Relaxed structures: Pm-3m KTaO3(110) on Pm-3m UO3(110)

1 cell of KTaO3(110) on 1 of UO3(110), with [001] along [001]; the film is strained by +3.7% and +3.7% in the plane and −2.2% along its normal. The learned potential PET-MAD placed the film on the substrate, for up to three pairs of terminations. DFT then relaxed up to 6 Å on each side of the interface, with the rest of the substrate held and the rest of the film rigid, and the same atoms of each slab alone.

The interface (7 K, 42 O, 7 Ta and 7 U atoms), relaxed in r2SCAN+rVV10:
63
Lattice="4.1305 0 0 0 5.8415 0 0 0 53.76" pbc="T T F"
O 0.008 1.126 7.009
O 2.064 5.704 8.392
U 4.129 0.079 8.467
O 0.008 1.823 9.891
O 0 4.758 9.96
U 0.01 2.991 11.427
O 2.076 3.081 11.423
O 0 1.46 12.866
O 0 4.381 12.866
U 0 0 14.326
O 2.065 0 14.326
O 0 1.46 15.786
O 0 4.381 15.786
U 0 2.921 17.247
O 2.065 2.921 17.247
O 0 1.46 18.707
O 0 4.381 18.707
U 0 0 20.167
O 2.065 0 20.167
O 0 1.46 21.628
O 0 4.381 21.628
U 0 2.935 23.09
O 2.065 2.942 23.095
O 0 4.469 24.538
O 4.13 1.53 24.553
U 4.129 0.008 26.018
O 2.066 0.005 26.073
O 0.01 1.42 27.497
O 0.007 4.334 27.491
O 2.104 2.894 28.891
Ta 3.959 2.924 28.858
K 1.998 5.824 28.865
O 0.001 1.414 30.225
O 0.001 4.348 30.23
K 1.991 2.903 31.62
O 2.099 5.815 31.609
Ta 3.983 5.834 31.605
O 4.115 1.429 32.984
O 4.115 4.349 32.979
O 2.037 2.904 34.358
Ta 4.102 2.904 34.358
K 2.037 5.824 34.358
O 4.102 1.443 35.734
O 4.102 4.364 35.734
K 2.037 2.904 37.111
O 2.037 5.824 37.111
Ta 4.102 5.824 37.111
O 4.102 1.443 38.487
O 4.102 4.364 38.487
O 2.037 2.904 39.863
Ta 4.102 2.904 39.863
K 2.037 5.824 39.863
O 4.102 1.443 41.239
O 4.102 4.364 41.239
K 2.085 2.913 42.548
Ta 0.112 0.021 42.627
O 1.984 5.832 42.605
O 4.098 4.255 43.883
O 4.044 1.134 44.186
O 1.988 2.695 45.225
Ta 0.075 2.95 45.202
K 2.089 5.626 45.843
O 4.059 3.913 46.694

The strained slab of Pm-3m KTaO3(110) alone (7 K, 21 O and 7 Ta atoms), relaxed in r2SCAN+rVV10:
35
Lattice="4.1305 0 0 0 5.8415 0 0 0 33.6" pbc="T T F"
O 0.031 3.76 7.214
K 1.997 5.518 8.052
O 2.094 2.624 8.74
Ta 4.014 2.856 8.739
O 0.036 1.01 9.667
O 4.126 4.174 10.049
O 2.103 5.761 11.303
Ta 3.978 5.799 11.269
K 2.004 2.869 11.377
O 4.117 1.424 12.594
O 4.122 4.307 12.691
O 2.041 2.872 14.04
Ta 4.106 2.872 14.04
K 2.041 5.793 14.04
O 4.106 1.412 15.416
O 4.106 4.332 15.416
K 2.041 2.872 16.793
O 2.041 5.793 16.793
Ta 4.106 5.793 16.793
O 4.106 1.412 18.169
O 4.106 4.332 18.169
O 2.041 2.872 19.545
Ta 4.106 2.872 19.545
K 2.041 5.793 19.545
O 4.106 1.412 20.921
O 4.106 4.332 20.921
K 2.09 2.881 22.23
Ta 0.116 5.831 22.309
O 1.988 5.8 22.287
O 4.102 4.224 23.565
O 4.048 1.102 23.868
O 1.992 2.663 24.907
Ta 0.08 2.918 24.884
K 2.093 5.594 25.525
O 4.063 3.882 26.376
